Relaxed structures from a DFT study of interstitial H near the interface of amorphous SiO2 on amorphous InGaZnO4

They can include metastable forms and reference structures, such as a clean host or a free molecule. Learned potentials proposed many of the starting structures, and made any amorphous part.

A periodic cell (Ga20HIn20O150Si35Zn20, net moment 1 μB), relaxed in HSE06:
246
Lattice="11 0 0 0 11 0 0 0 26.3236" pbc="T T T"
Si 9.323 10.081 0.092
O 7.635 9.966 0.182
O 9.771 0.551 0.403
O 6.751 1.899 0.407
O 1.546 7.534 0.503
Zn 8.866 2.156 0.588
O 4.683 3.74 0.567
H 2.515 5.179 0.595
Zn 0.449 5.809 0.6
Ga 6.293 0.164 0.721
O 2.17 2.523 0.722
O 2.183 10.494 0.812
In 5.384 5.795 0.897
O 9.54 6.064 0.983
O 6.645 7.45 1.106
O 9.998 9.047 1.172
In 8.61 7.604 1.869
Ga 0.917 8.715 1.931
Zn 2.984 3.901 1.982
In 1.907 1.024 2.197
O 9.036 3.222 2.187
O 1.004 4.744 2.242
O 6.043 10.781 2.478
O 4.334 5.416 2.679
Zn 4.606 9.394 2.742
O 2.715 8.47 2.847
Ga 10.66 3.602 2.895
O 10.967 7.486 3.103
O 0.748 10.259 3.114
O 5.984 2.834 3.2
O 0.427 2.001 3.312
O 3.108 2.551 3.435
O 3.506 10.947 3.363
Zn 7.845 2.488 3.473
O 8.157 8.551 3.651
Ga 5.55 4.508 3.803
Zn 3.658 6.994 3.754
O 7.012 5.609 3.94
Zn 0.777 5.907 3.947
Zn 7.403 10.301 3.857
In 5.032 1.201 4.026
O 8.547 0.839 4.246
Ga 2.23 9.859 4.164
O 5.134 8.217 4.278
O 10.336 4.515 4.527
In 10.63 0.62 4.657
In 9.939 8.171 4.781
O 2.417 6.141 4.948
Zn 6.833 7.398 4.857
Ga 2.547 2.208 5.17
O 6.16 10.888 5.274
O 1.727 0.564 5.397
In 8.394 4.945 5.401
O 4.753 4.576 5.464
O 7.286 3.165 5.602
O 2.617 9.018 5.715
O 10.548 9.841 5.721
O 8.585 6.962 5.834
O 4.241 1.879 5.904
Zn 5.054 9.316 5.988
O 0.184 7.013 6.104
O 10.098 1.858 6.315
O 1.859 3.563 6.259
Ga 3.144 4.979 6.297
In 7.922 1.256 6.366
Zn 10.861 3.652 6.357
Ga 1.887 7.53 6.525
Ga 5.638 3.526 6.749
O 6.228 7.956 6.974
O 9.44 4.794 7.3
In 1.988 10.488 7.256
O 2.987 6.381 7.458
Ga 10.01 6.631 7.513
O 8.173 10.516 7.453
Ga 4.489 0.976 7.648
O 6.115 1.84 7.61
Zn 10.037 9.829 7.6
O 4.239 10.155 7.57
O 6.583 4.914 7.683
O 3.983 3.89 7.904
Ga 7.525 8.856 7.901
O 2.729 1.264 8.173
O 1.579 8.624 8.186
Zn 10.347 1.654 8.35
O 9.215 8.13 8.264
Zn 5.699 6.631 8.401
O 8.471 2.232 8.45
Ga 2.381 3.021 8.46
O 0.307 10.983 8.455
Ga 7.955 4.033 8.612
O 0.547 3.26 8.736
O 0.36 6.166 8.789
Ga 6.788 1.494 9.406
In 2.288 6.973 9.408
O 4.349 7.643 9.507
O 6.842 9.134 9.605
O 5.012 0.72 9.681
Ga 10.777 4.684 9.663
In 4.743 9.625 9.716
Zn 4.813 4.087 9.829
O 6.609 3.312 9.934
O 8.944 4.886 9.937
Zn 0.914 9.646 9.995
O 3.103 3.017 10.254
O 6.302 6.147 10.437
O 3.496 5.559 10.572
O 7.652 0.731 10.833
O 2.851 10.124 10.75
In 8.337 9.708 10.905
O 10.298 10.351 10.862
In 3.151 1.121 11.011
O 1.387 7.994 11.099
Ga 7.936 5.837 11.225
O 0.533 4.968 11.326
Ga 4.784 6.736 11.32
O 9.773 2.498 11.449
Zn 2.368 4.286 11.529
O 8.989 7.263 11.684
In 7.746 2.653 11.817
Ga 10.591 0.891 11.868
O 1.288 1.58 12.003
O 4.75 8.486 12.068
O 5.731 2.498 12.359
In 0.133 6.903 12.355
Zn 10.572 3.833 12.623
O 7.607 4.628 12.578
In 2.7 8.909 12.734
O 7.574 9.486 12.817
O 3.621 1.136 13.075
O 4.578 5.708 13.075
O 9.938 0.034 13.432
O 2.202 6.855 13.389
Si 5.131 1.54 13.549
O 2.47 4.169 13.46
Zn 8.515 7.901 13.533
Ga 5.76 9.195 13.532
O 5.939 0.132 13.675
O 10.255 5.49 13.661
O 10.408 8.377 13.709
Zn 7.918 0.196 13.777
O 1.377 10.118 13.764
In 5.972 4.226 13.895
Si 3.131 5.621 13.898
In 1.924 2.064 14.005
O 8.244 2.093 14.015
O 10.875 2.682 14.154
Si 10.846 9.865 14.16
O 6.675 7.773 14.415
O 4.095 9.219 14.521
O 5.133 2.546 14.784
Si 9.484 2.542 14.982
Si 9.773 5.447 15.2
O 8.67 6.636 15.419
O 9.108 4.018 15.545
O 6.368 5.313 15.52
O 3.432 5.638 15.486
Si 7.025 6.734 15.626
O 10.375 10.014 15.721
O 2.122 1.999 15.976
O 0.047 5.687 16.145
Si 4.074 9.69 16.085
O 9.741 1.54 16.218
O 5.394 10.597 16.289
O 2.763 10.509 16.519
O 7.908 10.778 16.472
Si 9.516 0.004 16.66
Si 3.606 5.121 17.015
Si 2.484 0.993 17.146
O 4.401 3.74 17.075
O 6.677 7.397 17.052
O 4.247 8.455 17.094
Si 6.523 0.191 17.252
O 6.319 1.786 17.409
O 2.108 4.966 17.632
Si 0.591 5.519 17.64
Si 4.968 2.527 17.946
Si 5.284 7.498 17.873
O 3.796 1.417 18.015
O 4.473 6.114 17.961
O 1.282 0.915 18.222
O 9.933 10.762 18.19
O 0.569 7.004 18.289
O 10.611 4.55 18.495
O 6.485 10.534 18.729
Si 10.934 0.706 19.051
O 10.102 2.071 19.285
O 5.753 8.079 19.319
O 5.358 3.089 19.421
O 2.605 8.121 19.599
Si 1.166 7.388 19.723
Si 10.356 3.58 19.76
Si 5.882 9.603 19.893
O 4.358 9.965 20.321
O 0.281 0.031 20.467
O 3.129 3.991 20.456
O 0.181 8.397 20.509
O 1.372 6.033 20.562
O 0.661 3.529 20.697
Si 4.712 3.843 20.673
O 9.121 4.107 20.686
O 5.261 5.358 20.863
Si 3.343 8.835 20.856
Si 1.787 4.581 21.098
O 6.742 9.77 21.24
Si 0.624 9.726 21.335
O 4.062 7.668 21.733
O 2.197 9.594 21.704
O 4.987 3.007 22.025
Si 5.022 6.412 22.062
Si 8.834 3.968 22.271
O 6.489 6.957 22.41
O 7.561 3.025 22.533
O 1.927 4.737 22.692
O 10.849 9.809 22.728
O 8.912 8.037 22.832
Si 6.777 10.359 22.764
O 6.098 0.823 22.857
Si 6.132 2.419 22.991
O 10.167 3.438 23.007
O 8.544 5.413 22.997
O 8.357 10.602 23.076
Si 7.864 6.882 23.206
O 4.378 5.584 23.325
Si 9.448 9.468 23.403
O 6.126 9.358 23.825
Si 2.924 5.099 23.89
O 5.802 2.865 24.515
Si 10.582 3.471 24.575
O 2.367 6.406 24.69
O 0.756 2.393 24.82
O 2.976 3.747 24.799
O 7.591 6.924 24.812
O 9.692 9.411 24.988
O 3.009 0.968 25.101
O 2.843 9.128 25.07
O 10.902 4.963 25.167
O 9.158 3.2 25.335
Si 2.263 2.405 25.427
In 8.711 5.286 25.633
In 6.194 8.458 25.622
Si 2.752 7.62 25.697
Si 3.187 10.523 25.874
Si 5.98 3.21 26.082
O 4.302 7.303 26.178
O 6.885 4.564 26.291
O 4.793 10.337 26.31

A periodic cell (Ga20HIn20O150Si35Zn20, charge -1), relaxed in HSE06:
246
Lattice="11 0 0 0 11 0 0 0 26.3236" pbc="T T T"
O 7.336 9.871 0.048
O 6.719 4.554 0.118
Si 8.986 10 0.123
O 4.466 10.489 0.078
O 6.495 1.882 0.439
O 4.432 3.81 0.441
O 0.949 7.608 0.465
Ga 6.079 0.088 0.646
O 9.438 0.443 0.56
Zn 8.622 2.098 0.606
O 1.975 2.498 0.641
Zn 0.259 5.734 0.643
In 5.201 6.079 0.682
O 1.797 10.432 0.74
O 3.504 7.373 0.8
O 9.383 5.873 1.21
O 9.575 8.951 1.253
O 6.494 7.458 1.679
Zn 2.992 3.869 1.843
Ga 0.372 8.725 1.918
H 2.811 8.113 2.037
In 1.8 0.983 2.104
O 9.007 3.114 2.223
O 0.988 4.736 2.219
In 8.474 7.366 2.218
O 6.142 10.752 2.502
O 4.373 5.354 2.603
Zn 5.664 8.857 2.655
Ga 10.642 3.576 2.862
O 2.3 8.163 2.891
O 3.39 10.831 3.063
O 6.005 2.811 3.21
O 10.588 7.443 3.19
O 0.59 10.157 3.166
O 0.411 1.973 3.317
O 3.093 2.486 3.285
Zn 7.833 2.412 3.539
In 4.881 1.122 3.701
Ga 5.618 4.534 3.708
Zn 3.644 6.816 3.689
Zn 0.699 5.938 3.9
O 7.131 5.592 3.981
O 7.985 8.605 3.958
Ga 2.251 9.778 3.995
Zn 7.288 10.38 4.241
O 5.067 8.006 4.294
O 8.521 0.826 4.459
O 10.35 4.478 4.521
In 10.675 0.588 4.683
O 2.348 6.125 4.926
Ga 2.576 2.23 5.048
In 9.845 8.254 4.961
Zn 6.785 7.267 5.059
O 1.838 0.554 5.295
O 5.66 10.813 5.315
O 4.845 4.718 5.418
In 8.463 4.902 5.449
O 2.647 8.999 5.615
O 4.38 2.072 5.651
O 7.321 3.147 5.668
O 10.725 9.848 5.837
O 8.609 6.904 6.012
Zn 4.796 9.036 5.954
O 0.174 7.03 6.122
O 1.939 3.565 6.163
Ga 3.193 4.994 6.236
O 10.265 1.86 6.346
Zn 10.973 3.675 6.337
Ga 1.887 7.528 6.475
In 8.13 1.39 6.555
Ga 5.635 3.51 6.671
Ga 4.712 0.725 6.931
O 6.214 7.868 6.974
O 8.21 10.395 7.154
In 1.997 10.496 7.185
O 9.535 4.747 7.335
O 3.016 6.396 7.405
Ga 10.014 6.627 7.542
O 6.128 1.685 7.644
O 4.283 10.038 7.575
O 6.629 4.855 7.695
Zn 10.076 9.855 7.68
O 3.004 1.219 7.831
O 4.052 3.909 7.841
Ga 7.535 8.827 7.831
O 1.635 8.629 8.15
O 9.236 8.157 8.32
Zn 10.494 1.703 8.404
Ga 2.553 2.876 8.378
Zn 5.758 6.563 8.423
O 0.395 0.007 8.493
O 8.604 2.232 8.462
Ga 7.988 3.974 8.623
O 0.719 3.245 8.703
O 0.383 6.169 8.8
In 2.332 6.939 9.365
Ga 6.544 1.415 9.498
O 4.389 7.596 9.516
O 6.858 9.196 9.508
Ga 10.853 4.637 9.614
In 4.712 9.597 9.67
Zn 4.829 4.059 9.771
O 6.607 3.254 9.917
O 9.005 4.802 9.946
Zn 0.977 9.607 9.994
O 4.997 0.586 10.064
O 3.166 2.908 10.2
O 6.377 6.141 10.43
O 3.558 5.492 10.543
O 7.714 0.737 10.745
In 8.36 9.716 10.818
O 2.818 10.069 10.803
O 10.342 10.308 10.852
In 3.225 1.059 11.124
O 1.427 7.918 11.068
Ga 8.007 5.792 11.21
O 0.595 4.898 11.296
Ga 4.832 6.691 11.305
O 9.851 2.429 11.44
Zn 2.421 4.197 11.473
O 9.064 7.201 11.667
In 7.816 2.615 11.768
Ga 10.673 0.831 11.875
O 1.359 1.544 12.056
O 4.791 8.43 12.069
In 0.181 6.843 12.325
O 5.809 2.471 12.388
Zn 10.638 3.779 12.6
O 7.679 4.577 12.554
In 2.74 8.858 12.723
O 7.623 9.459 12.731
O 4.648 5.668 13.056
O 3.69 1.131 13.184
O 2.546 4.128 13.428
O 2.261 6.809 13.36
O 10.004 10.983 13.432
Zn 8.57 7.891 13.478
Ga 5.82 9.172 13.492
Si 5.224 1.519 13.592
O 10.324 5.436 13.646
O 6.027 0.103 13.664
Zn 7.996 0.162 13.721
O 10.458 8.321 13.701
O 1.427 10.043 13.8
In 6.064 4.201 13.89
Si 3.199 5.583 13.869
O 8.323 2.059 13.996
In 1.987 2.069 14.063
O 10.942 2.662 14.155
Si 10.89 9.803 14.175
O 6.772 7.796 14.415
O 4.18 9.205 14.511
O 5.271 2.524 14.826
Si 9.55 2.509 14.976
Si 9.839 5.415 15.186
O 8.738 6.601 15.405
O 9.173 3.987 15.542
O 6.41 5.334 15.498
O 3.482 5.623 15.46
Si 7.103 6.737 15.618
O 10.365 9.956 15.721
O 2.119 1.996 16.044
O 0.111 5.683 16.127
Si 4.168 9.717 16.059
O 9.821 1.5 16.203
O 5.436 10.698 16.252
O 2.839 10.511 16.473
O 7.937 10.82 16.524
Si 9.552 10.979 16.673
Si 3.659 5.157 17.005
O 4.414 3.754 17.076
O 6.773 7.397 17.053
O 4.375 8.51 17.096
Si 2.546 0.957 17.167
Si 6.542 0.254 17.268
O 6.354 1.848 17.499
O 2.168 5.058 17.641
Si 0.639 5.574 17.635
O 4.553 6.146 17.929
Si 5.381 7.522 17.874
O 3.843 1.423 18.032
Si 4.976 2.573 17.997
O 9.995 10.723 18.194
O 1.399 0.739 18.275
O 0.57 7.073 18.257
O 10.679 4.59 18.489
O 6.444 10.55 18.71
Si 0.01 0.659 19.05
O 10.272 2.08 19.125
O 5.824 8.089 19.331
O 5.258 3.191 19.472
O 2.589 8.113 19.643
Si 10.405 3.56 19.702
Si 1.107 7.462 19.72
Si 5.896 9.622 19.901
O 4.365 9.937 20.341
O 0.255 0.102 20.536
O 9.053 3.896 20.521
O 3.064 4.226 20.528
O 0.142 8.508 20.477
O 1.182 6.11 20.575
Si 4.632 3.955 20.736
O 0.625 3.584 20.755
Si 3.326 8.84 20.896
O 5.294 5.418 20.989
Si 1.679 4.712 21.172
O 6.796 9.87 21.199
Si 0.599 9.78 21.386
O 2.178 9.623 21.72
O 4.029 7.687 21.797
O 4.811 3.071 22.068
Si 8.741 4.067 22.094
Si 4.97 6.438 22.203
O 8.615 5.649 22.367
O 7.373 3.339 22.505
O 6.154 0.999 22.707
O 6.386 7.011 22.701
Si 6.804 10.522 22.706
O 1.762 4.951 22.759
O 8.795 8.216 22.764
O 10.843 9.83 22.791
Si 6.038 2.563 22.985
O 9.968 3.529 22.995
Si 7.956 6.896 23.114
O 8.382 10.763 23.055
O 4.227 5.601 23.402
Si 9.395 9.57 23.431
O 6.068 9.613 23.765
Si 2.786 5.094 23.991
O 5.726 2.929 24.526
Si 10.367 3.436 24.562
O 0.521 2.332 24.748
O 2.78 3.625 24.68
O 7.937 6.755 24.718
O 2.694 0.858 25.019
O 2.337 6.276 25.023
O 9.562 9.46 25.025
O 10.728 4.883 25.233
In 5.986 8.195 25.214
O 2.682 8.996 25.162
Si 2.034 2.323 25.348
O 8.958 3.117 25.331
In 8.578 5.171 25.826
Si 2.922 10.469 25.892
Si 2.393 7.605 25.979
Si 5.788 3.24 26.119

A periodic cell (Ga20HIn20O150Si35Zn20, charge -1), relaxed in HSE06:
246
Lattice="11 0 0 0 11 0 0 0 26.3236" pbc="T T T"
O 4.468 10.44 0.043
O 6.72 4.552 0.129
Si 8.894 9.961 0.113
O 6.489 1.871 0.424
O 0.839 7.653 0.4
O 4.442 3.811 0.458
O 9.341 0.384 0.617
Zn 8.635 2.085 0.574
Ga 6.048 0.085 0.654
O 2.041 2.511 0.684
Zn 0.198 5.756 0.732
In 5.134 6.038 0.655
O 3.277 7.058 0.661
O 1.854 10.503 0.779
O 9.301 5.922 1.225
O 9.412 8.888 1.259
O 6.236 7.518 1.72
Ga 0.185 8.71 1.824
Zn 3.025 3.889 1.909
H 3.105 7.824 1.851
In 1.937 1.019 2.174
O 9.032 3.158 2.159
O 0.999 4.691 2.203
In 8.194 7.267 2.201
O 6.077 10.692 2.476
O 4.435 5.316 2.647
Zn 5.245 8.888 2.684
Ga 10.68 3.504 2.842
O 3.248 8.254 2.777
O 10.885 7.362 3.135
O 0.708 9.958 3.12
O 0.374 1.859 3.223
O 6.034 2.728 3.229
O 3.421 10.93 3.277
O 3.094 2.56 3.405
Zn 7.89 2.375 3.452
Ga 5.683 4.459 3.707
Ga 2.372 9.56 3.831
O 7.17 5.579 3.939
Zn 0.84 5.82 3.914
Zn 3.949 6.754 3.901
O 8.155 8.498 3.884
Zn 7.485 10.284 3.858
In 5.02 1.061 3.954
O 8.619 0.787 4.287
O 10.433 4.392 4.521
O 5.257 8.069 4.532
In 10.701 0.572 4.705
In 10.01 8.135 4.846
O 2.471 6.09 4.929
Ga 2.615 2.216 5.148
Zn 6.934 7.302 5.143
O 6.218 10.868 5.28
O 1.698 0.675 5.443
O 4.862 4.584 5.414
In 8.529 4.838 5.388
O 2.577 9.004 5.547
O 7.357 3.123 5.62
O 10.564 9.818 5.793
O 4.309 1.848 5.855
O 8.714 6.835 5.944
Zn 5.162 9.304 6.034
O 0.268 6.958 6.107
O 10.114 1.821 6.349
O 1.947 3.555 6.303
Ga 3.248 4.96 6.292
In 7.954 1.196 6.372
Zn 10.951 3.58 6.382
Ga 1.975 7.515 6.458
Ga 5.723 3.505 6.702
O 6.34 7.927 7.092
In 2.012 10.478 7.137
O 9.531 4.711 7.336
O 3.103 6.397 7.416
Ga 10.065 6.586 7.502
O 4.273 10.128 7.543
Ga 4.535 0.954 7.594
O 6.16 1.814 7.609
O 8.215 10.51 7.559
O 6.644 4.88 7.692
Zn 10.092 9.808 7.664
O 4.061 3.871 7.873
Ga 7.616 8.834 8.016
O 1.675 8.618 8.11
O 2.795 1.229 8.167
O 9.306 8.096 8.316
Zn 10.39 1.616 8.361
Ga 2.438 2.993 8.402
Zn 5.767 6.587 8.442
O 8.515 2.194 8.493
O 0.392 10.964 8.466
Ga 8.022 4.001 8.607
O 0.606 3.216 8.746
O 0.434 6.135 8.776
Ga 6.844 1.467 9.408
In 2.345 6.973 9.357
O 4.398 7.641 9.518
Ga 10.831 4.655 9.641
O 5.069 0.693 9.686
O 6.896 9.112 9.694
In 4.789 9.619 9.709
Zn 4.864 4.064 9.795
O 6.657 3.291 9.939
O 8.996 4.875 9.941
Zn 0.991 9.664 9.964
O 3.153 3.015 10.22
O 6.346 6.134 10.441
O 3.545 5.552 10.551
O 2.901 10.124 10.767
O 7.689 0.728 10.875
O 10.358 10.357 10.856
In 3.201 1.126 10.983
In 8.402 9.717 10.954
O 1.431 7.999 11.057
Ga 7.985 5.832 11.218
O 0.581 4.962 11.311
Ga 4.82 6.732 11.312
O 9.816 2.505 11.446
Zn 2.418 4.279 11.504
O 9.027 7.263 11.685
In 7.787 2.668 11.805
Ga 10.645 0.902 11.852
O 1.34 1.591 11.994
O 4.794 8.478 12.071
In 0.176 6.906 12.31
O 5.771 2.528 12.37
Zn 10.625 3.836 12.61
O 7.653 4.637 12.584
In 2.738 8.923 12.715
O 7.634 9.477 12.862
O 3.66 1.151 13.063
O 4.618 5.712 13.071
O 9.981 0.046 13.41
O 2.511 4.178 13.45
O 2.242 6.865 13.358
Si 5.169 1.55 13.542
Zn 8.561 7.876 13.549
Ga 5.805 9.195 13.523
O 5.98 0.142 13.631
O 10.308 5.497 13.642
O 10.457 8.377 13.676
Zn 7.957 0.218 13.759
O 1.413 10.12 13.772
In 6.008 4.229 13.892
Si 3.166 5.633 13.882
In 1.972 2.068 14.005
O 8.29 2.107 14.021
O 10.926 2.688 14.143
Si 10.874 9.866 14.14
O 6.689 7.766 14.427
O 4.143 9.238 14.509
O 5.168 2.542 14.789
Si 9.54 2.546 14.977
Si 9.823 5.457 15.179
O 8.701 6.635 15.384
O 9.178 4.025 15.547
O 6.405 5.303 15.529
O 3.454 5.679 15.474
Si 7.057 6.728 15.628
O 10.346 9.996 15.687
O 2.112 1.99 15.988
O 0.084 5.745 16.125
Si 4.136 9.732 16.063
O 9.804 1.532 16.202
O 5.413 10.706 16.236
O 2.81 10.516 16.5
O 7.915 10.846 16.497
Si 9.533 0.005 16.65
Si 3.621 5.183 17.011
Si 2.517 0.985 17.148
O 4.382 3.783 17.07
O 6.746 7.383 17.069
O 4.356 8.518 17.088
Si 6.517 0.273 17.247
O 6.325 1.867 17.456
O 2.126 5.067 17.637
Si 0.599 5.589 17.634
O 4.508 6.165 17.949
Si 5.352 7.532 17.882
O 3.814 1.454 18.016
Si 4.957 2.595 17.975
O 9.978 10.716 18.165
O 1.354 0.813 18.252
O 0.529 7.077 18.281
O 10.629 4.584 18.454
O 6.416 10.575 18.692
Si 10.97 0.669 19.03
O 10.179 2.064 19.119
O 5.798 8.116 19.33
O 5.284 3.202 19.448
O 2.557 8.13 19.649
Si 10.362 3.551 19.67
Si 1.09 7.449 19.738
Si 5.868 9.652 19.89
O 4.335 9.963 20.331
O 0.228 0.081 20.502
O 9.054 3.928 20.539
O 3.067 4.174 20.459
O 0.121 8.473 20.522
O 1.201 6.076 20.557
O 0.624 3.533 20.667
Si 4.638 3.96 20.707
Si 3.3 8.865 20.896
O 5.25 5.443 20.965
Si 1.68 4.649 21.102
O 6.774 9.905 21.182
Si 0.567 9.779 21.386
O 2.149 9.644 21.723
O 4.013 7.716 21.792
O 4.834 3.098 22.051
Si 8.755 4.07 22.119
Si 4.936 6.452 22.192
O 8.601 5.643 22.42
O 7.401 3.311 22.521
O 6.118 1.005 22.722
O 1.746 4.812 22.692
O 6.36 6.993 22.701
Si 6.756 10.523 22.704
O 8.762 8.213 22.776
O 10.798 9.854 22.785
Si 6.039 2.574 22.986
O 10.002 3.546 23.006
Si 7.92 6.896 23.141
O 8.328 10.754 23.087
O 4.171 5.618 23.379
Si 9.358 9.57 23.438
O 5.989 9.591 23.718
Si 2.716 5.112 23.933
O 5.714 2.954 24.522
Si 10.371 3.445 24.583
O 2.749 3.702 24.737
O 7.894 6.767 24.743
O 0.528 2.353 24.813
O 2.132 6.379 24.774
O 2.715 0.899 25.025
O 9.545 9.458 25.034
In 5.885 8.226 25.22
O 2.632 9.019 25.179
O 8.943 3.105 25.306
O 10.696 4.887 25.291
Si 2.053 2.361 25.392
In 8.566 5.171 25.816
Si 2.25 7.583 25.861
Si 2.915 10.498 25.89
Si 5.79 3.237 26.121
O 7.259 9.852 26.307

A periodic cell (Ga20HIn20O150Si35Zn20, net moment 1 μB), relaxed in HSE06:
246
Lattice="11 0 0 0 11 0 0 0 26.3236" pbc="T T T"
O 6.732 4.599 -0.003
O 4.595 10.418 0.012
O 7.435 9.972 0.082
Si 9.104 10.06 0.112
O 6.564 1.919 0.434
O 9.57 0.5 0.532
O 4.498 3.793 0.482
O 1.102 7.569 0.489
Zn 8.699 2.134 0.611
Zn 0.297 5.726 0.617
O 3.743 7.325 0.583
Ga 6.123 0.156 0.7
O 2.048 2.476 0.657
O 1.918 10.4 0.739
In 5.22 5.891 0.832
O 9.398 5.913 1.11
O 9.681 8.986 1.22
O 6.524 7.526 1.403
Zn 2.96 3.837 1.891
Ga 0.478 8.708 1.91
In 1.817 0.954 2.106
In 8.534 7.414 2.121
H 2.931 8.414 2.066
O 9 3.138 2.236
O 0.987 4.716 2.206
O 6.17 10.746 2.513
Zn 5.765 8.828 2.645
O 4.342 5.314 2.671
Ga 10.649 3.556 2.87
O 2.396 8.222 2.852
O 10.644 7.435 3.149
O 0.635 10.159 3.141
O 3.416 10.82 3.07
O 5.993 2.778 3.201
O 0.403 1.942 3.294
O 3.085 2.466 3.317
Zn 7.828 2.396 3.536
In 4.891 1.095 3.74
Zn 3.635 6.843 3.703
Ga 5.598 4.472 3.775
O 7.97 8.581 3.845
O 7.097 5.561 3.942
Zn 0.692 5.905 3.926
Ga 2.258 9.834 4.058
O 5.111 7.989 4.247
Zn 7.306 10.353 4.308
O 8.519 0.82 4.452
O 10.354 4.46 4.518
In 10.665 0.581 4.679
O 2.35 6.12 4.916
In 9.839 8.223 4.91
Ga 2.579 2.208 5.08
Zn 6.784 7.228 5.054
O 1.846 0.515 5.302
O 5.665 10.78 5.33
In 8.456 4.881 5.42
O 4.835 4.698 5.455
O 2.678 8.965 5.618
O 4.38 2.045 5.668
O 7.302 3.139 5.66
O 10.715 9.817 5.779
O 8.59 6.894 5.935
Zn 4.8 9.016 5.959
O 0.161 7.008 6.091
O 1.925 3.557 6.156
O 10.267 1.843 6.343
Ga 3.176 4.982 6.251
Zn 10.964 3.663 6.372
Ga 1.868 7.518 6.482
In 8.131 1.394 6.565
Ga 5.63 3.502 6.718
Ga 4.704 0.717 6.967
O 6.204 7.858 6.964
O 8.202 10.369 7.074
In 2.017 10.476 7.226
O 9.515 4.751 7.308
O 2.998 6.387 7.408
Ga 10.012 6.61 7.526
Zn 10.074 9.828 7.63
O 4.269 10.031 7.59
O 6.124 1.683 7.659
O 6.623 4.856 7.7
O 2.985 1.226 7.832
Ga 7.52 8.832 7.823
O 4.037 3.901 7.859
O 1.602 8.609 8.13
O 9.221 8.139 8.267
Zn 10.486 1.684 8.422
Ga 2.54 2.875 8.408
Zn 5.745 6.565 8.437
O 8.608 2.241 8.457
O 0.371 10.979 8.476
Ga 7.972 3.973 8.639
O 0.699 3.243 8.698
O 0.377 6.152 8.779
In 2.312 6.938 9.372
Ga 6.508 1.42 9.528
O 4.368 7.598 9.514
O 6.856 9.219 9.497
Ga 10.837 4.638 9.624
In 4.702 9.591 9.708
Zn 4.812 4.066 9.803
O 6.591 3.259 9.92
O 8.99 4.828 9.935
Zn 0.937 9.613 10.018
O 4.96 0.589 10.064
O 3.146 2.911 10.217
O 6.352 6.148 10.432
O 3.536 5.497 10.548
O 7.69 0.745 10.752
In 8.335 9.727 10.849
O 2.785 10.072 10.801
O 10.312 10.335 10.854
In 3.192 1.059 11.141
O 1.393 7.922 11.06
Ga 7.985 5.804 11.213
O 0.572 4.912 11.299
Ga 4.808 6.697 11.319
O 9.825 2.449 11.44
Zn 2.396 4.206 11.484
O 9.032 7.225 11.666
In 7.794 2.613 11.796
Ga 10.64 0.85 11.893
O 1.328 1.561 12.059
O 4.766 8.451 12.063
In 0.152 6.86 12.334
O 5.776 2.474 12.381
Zn 10.61 3.796 12.607
O 7.651 4.587 12.551
In 2.712 8.869 12.736
O 7.593 9.472 12.755
O 4.62 5.683 13.057
O 3.659 1.137 13.19
O 2.517 4.141 13.431
O 2.235 6.822 13.359
O 9.968 10.995 13.443
Zn 8.539 7.899 13.491
Ga 5.782 9.185 13.508
Si 5.193 1.529 13.594
O 10.29 5.454 13.645
O 5.993 0.113 13.676
O 10.43 8.337 13.708
Zn 7.962 0.163 13.778
O 1.396 10.064 13.793
In 6.037 4.212 13.893
Si 3.17 5.594 13.873
O 8.291 2.07 13.999
In 1.956 2.084 14.065
O 10.909 2.674 14.157
Si 10.864 9.819 14.182
O 6.723 7.793 14.405
O 4.129 9.219 14.516
O 5.244 2.538 14.823
Si 9.517 2.529 14.98
Si 9.803 5.434 15.186
O 8.7 6.623 15.397
O 9.135 4.007 15.537
O 6.383 5.336 15.504
O 3.456 5.627 15.461
Si 7.062 6.746 15.615
O 10.358 9.98 15.733
O 2.116 2.022 16.038
O 0.074 5.696 16.128
Si 4.11 9.722 16.073
O 9.784 1.524 16.21
O 5.398 10.678 16.26
O 2.79 10.527 16.507
O 7.912 10.818 16.483
Si 9.526 -0.001 16.672
Si 3.629 5.146 17.003
O 6.725 7.412 17.043
O 4.396 3.75 17.075
O 4.312 8.503 17.097
Si 2.505 0.99 17.178
Si 6.521 0.238 17.253
O 6.328 1.829 17.474
O 2.135 5.033 17.63
Si 0.612 5.567 17.631
O 4.515 6.138 17.93
Si 5.332 7.52 17.866
O 3.811 1.43 18.047
Si 4.961 2.563 17.984
O 9.945 10.767 18.203
O 1.321 0.851 18.265
O 0.567 7.062 18.263
O 10.644 4.591 18.488
O 6.456 10.535 18.7
Si 10.947 0.713 19.064
O 10.151 2.106 19.223
O 5.789 8.079 19.323
O 5.29 3.173 19.455
O 2.596 8.12 19.629
Si 10.367 3.606 19.735
Si 1.123 7.453 19.715
Si 5.894 9.609 19.885
O 4.373 9.946 20.343
O 0.243 0.104 20.522
O 3.075 4.172 20.482
O 0.154 8.495 20.474
O 9.08 4.083 20.608
O 1.226 6.104 20.579
O 0.63 3.579 20.734
Si 4.645 3.93 20.709
Si 3.331 8.845 20.884
O 5.273 5.405 20.97
Si 1.708 4.684 21.137
O 6.799 9.827 21.19
Si 0.608 9.782 21.359
O 2.185 9.637 21.702
O 4.021 7.683 21.79
O 4.836 3.051 22.048
Si 8.762 4.035 22.189
Si 4.973 6.439 22.175
O 7.414 3.218 22.483
O 6.41 7.003 22.61
O 6.119 0.93 22.726
O 1.823 4.883 22.73
Si 6.809 10.472 22.692
O 8.584 5.529 22.803
O 8.845 8.154 22.804
O 10.86 9.823 22.771
Si 6.045 2.506 22.959
O 10.024 3.429 22.994
O 8.387 10.725 23.031
Si 7.895 6.928 23.203
O 4.278 5.607 23.414
Si 9.422 9.553 23.41
O 6.119 9.53 23.762
Si 2.83 5.072 23.962
O 5.73 2.887 24.503
Si 10.416 3.422 24.563
O 2.841 3.624 24.703
O 0.576 2.333 24.797
O 7.756 6.926 24.831
O 2.784 0.859 25.034
O 2.329 6.263 24.956
O 9.6 9.479 25.008
O 2.745 8.991 25.125
O 10.754 4.901 25.188
O 8.992 3.148 25.332
Si 2.1 2.317 25.363
In 6.16 8.421 25.45
In 8.608 5.233 25.705
Si 2.491 7.574 25.91
Si 3.011 10.448 25.866
Si 5.83 3.237 26.076
